Relaxed structures: Pm-3m MgPd(100) on Pnma ThS2(100)

4 cells of MgPd(100) on 1 of ThS2(100), with [011] along [010]; the film is strained by −3.0% and −3.6% in the plane and +5.5% along its normal. The learned potential PET-MAD placed the film on the substrate, for up to three pairs of terminations. DFT then relaxed up to 6 Å on each side of the interface, with the rest of the substrate held and the rest of the film rigid, and the same atoms of each slab alone.

The interface (16 Mg, 16 Pd, 28 S and 14 Th atoms), relaxed in r2SCAN+rVV10:
74
Lattice="4.2853 0 0 0 8.6242 0 0 0 51.2" pbc="T T F"
S 1.071 6.883 6.777
S 3.212 4.222 7.301
Th 3.212 7.221 8.374
Th 1.069 3.412 8.709
S 1.073 0.678 8.968
S 1.069 5.776 10.149
S 3.212 2.836 10.654
S 3.215 8.03 11.208
Th 1.072 1.033 12.033
Th 3.214 5.377 12.202
S 1.071 3.708 12.898
S 1.071 7.197 13.705
S 3.214 1.428 14.123
S 3.214 4.916 14.93
Th 1.071 3.29 15.725
Th 3.214 7.602 15.737
S 1.071 0.604 16.532
S 1.071 5.74 17.339
S 3.214 2.884 17.758
S 3.214 8.02 18.564
Th 1.071 1.022 19.36
Th 3.214 5.334 19.372
S 1.071 3.708 20.167
S 1.071 7.197 20.974
S 3.214 1.428 21.392
S 3.214 4.916 22.199
Th 1.071 3.29 22.995
Th 3.214 7.602 23.006
S 1.071 0.604 23.802
S 1.071 5.74 24.608
S 3.214 2.884 25.027
S 3.214 8.02 25.834
Th 1.073 0.996 26.591
Th 3.219 5.353 26.672
S 1.078 3.69 27.391
S 1.082 7.153 28.2
S 3.222 1.404 28.688
S 3.228 4.91 29.541
Th 1.091 3.071 30.136
Th 3.226 7.556 30.29
S 1.074 0.379 31.175
S 3.257 2.998 32.011
Pd 3.323 5.391 32.887
Pd 1.236 7.338 32.903
Pd 3.441 0.78 33.052
Pd 1.141 3.308 33.186
Mg 1.248 0.913 34.648
Mg 1.202 5.357 34.695
Mg 3.358 7.358 34.67
Mg 3.324 3.138 34.752
Pd 3.373 0.925 36.312
Pd 1.198 3.122 36.315
Pd 3.351 5.275 36.414
Pd 1.214 7.428 36.387
Mg 1.22 0.967 38.024
Mg 3.351 3.09 38.029
Mg 1.212 5.259 38.051
Mg 3.357 7.429 38.052
Pd 3.357 0.951 39.711
Pd 1.214 3.108 39.711
Pd 3.357 5.264 39.711
Pd 1.214 7.42 39.711
Mg 1.213 0.951 41.342
Mg 3.355 3.107 41.342
Mg 1.213 5.263 41.342
Mg 3.355 7.419 41.342
Pd 3.355 0.951 43.03
Pd 1.213 3.107 43.03
Pd 3.355 5.263 43.03
Pd 1.213 7.419 43.03
Mg 1.211 0.953 44.586
Mg 3.353 3.109 44.586
Mg 1.211 5.265 44.586
Mg 3.353 7.421 44.586

The slab of Pnma ThS2(100) alone (28 S and 14 Th atoms), relaxed in r2SCAN+rVV10:
42
Lattice="4.2853 0 0 0 8.6242 0 0 0 38.4" pbc="T T F"
S 1.071 6.883 6.62
S 3.212 4.222 7.144
Th 3.212 7.221 8.217
Th 1.069 3.412 8.552
S 1.073 0.678 8.811
S 1.069 5.776 9.992
S 3.212 2.836 10.497
S 3.215 8.03 11.051
Th 1.072 1.033 11.876
Th 3.214 5.377 12.045
S 1.071 3.708 12.741
S 1.071 7.197 13.548
S 3.214 1.428 13.966
S 3.214 4.916 14.773
Th 1.071 3.29 15.568
Th 3.214 7.602 15.58
S 1.071 0.604 16.375
S 1.071 5.74 17.182
S 3.214 2.884 17.601
S 3.214 8.02 18.407
Th 1.071 1.022 19.203
Th 3.214 5.334 19.215
S 1.071 3.708 20.01
S 1.071 7.197 20.817
S 3.214 1.428 21.235
S 3.214 4.916 22.042
Th 1.071 3.29 22.838
Th 3.214 7.602 22.849
S 1.071 0.604 23.645
S 1.071 5.74 24.451
S 3.214 2.884 24.87
S 3.214 8.02 25.677
Th 1.071 1.046 26.408
Th 3.214 5.319 26.549
S 1.071 3.702 27.382
S 1.071 7.165 27.95
S 3.214 1.439 28.475
S 3.214 4.978 29.543
Th 3.214 7.677 29.88
Th 1.072 2.936 30.256
S 1.071 0.021 31.212
S 3.214 2.794 31.867

The strained slab of Pm-3m MgPd(100) alone (16 Mg and 16 Pd atoms), relaxed in r2SCAN+rVV10:
32
Lattice="4.2853 0 0 0 8.6242 0 0 0 25.6" pbc="T T F"
Pd 3.371 0.938 6.949
Pd 1.229 3.095 6.949
Pd 3.372 5.251 6.949
Pd 1.229 7.406 6.949
Mg 1.229 0.938 8.487
Mg 3.372 3.094 8.486
Mg 1.229 5.25 8.488
Mg 3.371 7.406 8.487
Pd 3.372 0.938 10.209
Pd 1.229 3.094 10.209
Pd 3.372 5.25 10.209
Pd 1.229 7.407 10.209
Mg 1.229 0.938 11.896
Mg 3.372 3.094 11.896
Mg 1.229 5.25 11.896
Mg 3.372 7.406 11.896
Pd 3.372 0.938 13.594
Pd 1.229 3.094 13.594
Pd 3.372 5.25 13.594
Pd 1.229 7.406 13.594
Mg 1.228 0.938 15.225
Mg 3.371 3.094 15.225
Mg 1.228 5.25 15.225
Mg 3.371 7.406 15.225
Pd 3.371 0.938 16.912
Pd 1.228 3.094 16.912
Pd 3.371 5.25 16.912
Pd 1.228 7.406 16.912
Mg 1.226 0.94 18.469
Mg 3.369 3.096 18.469
Mg 1.226 5.252 18.469
Mg 3.369 7.408 18.469

The interface (16 Mg, 16 Pd, 28 S and 14 Th atoms), relaxed in r2SCAN+rVV10:
74
Lattice="4.2853 0 0 0 8.6242 0 0 0 51.2" pbc="T T F"
S 1.071 6.883 6.501
S 3.212 4.222 7.025
Th 3.212 7.221 8.098
Th 1.069 3.412 8.433
S 1.073 0.678 8.692
S 1.069 5.776 9.873
S 3.212 2.836 10.379
S 3.215 8.03 10.932
Th 1.072 1.033 11.758
Th 3.214 5.377 11.926
S 1.071 3.708 12.622
S 1.071 7.197 13.429
S 3.214 1.428 13.847
S 3.214 4.916 14.654
Th 1.071 3.29 15.45
Th 3.214 7.602 15.461
S 1.071 0.604 16.257
S 1.071 5.74 17.063
S 3.214 2.884 17.482
S 3.214 8.02 18.289
Th 1.071 1.022 19.084
Th 3.214 5.334 19.096
S 1.071 3.708 19.891
S 1.071 7.197 20.698
S 3.214 1.428 21.117
S 3.214 4.916 21.923
Th 1.071 3.29 22.719
Th 3.214 7.602 22.731
S 1.071 0.604 23.526
S 1.071 5.74 24.333
S 3.214 2.884 24.751
S 3.214 8.02 25.558
Th 1.071 1.025 26.3
Th 3.213 5.358 26.387
S 1.071 3.714 27.136
S 1.07 7.179 27.944
S 3.213 1.436 28.437
S 3.213 4.904 29.339
Th 1.069 2.989 29.811
Th 3.213 7.599 29.853
S 1.07 0.352 31.125
S 3.211 2.967 31.846
Mg 3.205 5.249 33.166
Mg 1.062 7.334 33.175
Mg 3.204 0.875 33.293
Mg 1.062 3.075 33.451
Pd 1.062 5.232 34.889
Pd 3.205 7.381 34.853
Pd 1.062 0.894 34.979
Pd 3.204 3.065 35.056
Mg 3.204 0.882 36.631
Mg 3.205 5.247 36.607
Mg 1.062 7.355 36.603
Mg 1.062 3.081 36.652
Pd 1.062 0.899 38.286
Pd 3.205 3.065 38.293
Pd 1.062 5.223 38.286
Pd 3.205 7.377 38.277
Mg 3.205 0.907 39.951
Mg 1.062 3.063 39.951
Mg 3.205 5.219 39.951
Mg 1.062 7.375 39.951
Pd 1.063 0.907 41.571
Pd 3.206 3.063 41.571
Pd 1.063 5.219 41.571
Pd 3.206 7.375 41.571
Mg 3.204 0.906 43.259
Mg 1.061 3.062 43.259
Mg 3.204 5.218 43.259
Mg 1.061 7.374 43.259
Pd 1.06 0.906 44.77
Pd 3.203 3.062 44.77
Pd 1.06 5.218 44.77
Pd 3.203 7.374 44.77

The strained slab of Pm-3m MgPd(100) alone (16 Mg and 16 Pd atoms), relaxed in r2SCAN+rVV10:
32
Lattice="4.2853 0 0 0 8.6242 0 0 0 25.6" pbc="T T F"
Mg 3.202 0.906 6.964
Mg 1.059 3.062 6.964
Mg 3.202 5.218 6.964
Mg 1.059 7.374 6.964
Pd 1.059 0.906 8.562
Pd 3.202 3.062 8.562
Pd 1.059 5.218 8.563
Pd 3.202 7.374 8.563
Mg 3.202 0.906 10.294
Mg 1.059 3.062 10.294
Mg 3.202 5.218 10.294
Mg 1.059 7.374 10.294
Pd 1.059 0.906 11.961
Pd 3.202 3.062 11.961
Pd 1.059 5.218 11.961
Pd 3.202 7.374 11.961
Mg 3.202 0.906 13.654
Mg 1.059 3.062 13.654
Mg 3.202 5.218 13.654
Mg 1.059 7.374 13.654
Pd 1.061 0.906 15.274
Pd 3.203 3.062 15.274
Pd 1.061 5.218 15.274
Pd 3.203 7.374 15.274
Mg 3.201 0.904 16.962
Mg 1.058 3.061 16.962
Mg 3.201 5.216 16.962
Mg 1.058 7.373 16.962
Pd 1.058 0.904 18.473
Pd 3.2 3.061 18.473
Pd 1.058 5.217 18.473
Pd 3.2 7.373 18.473
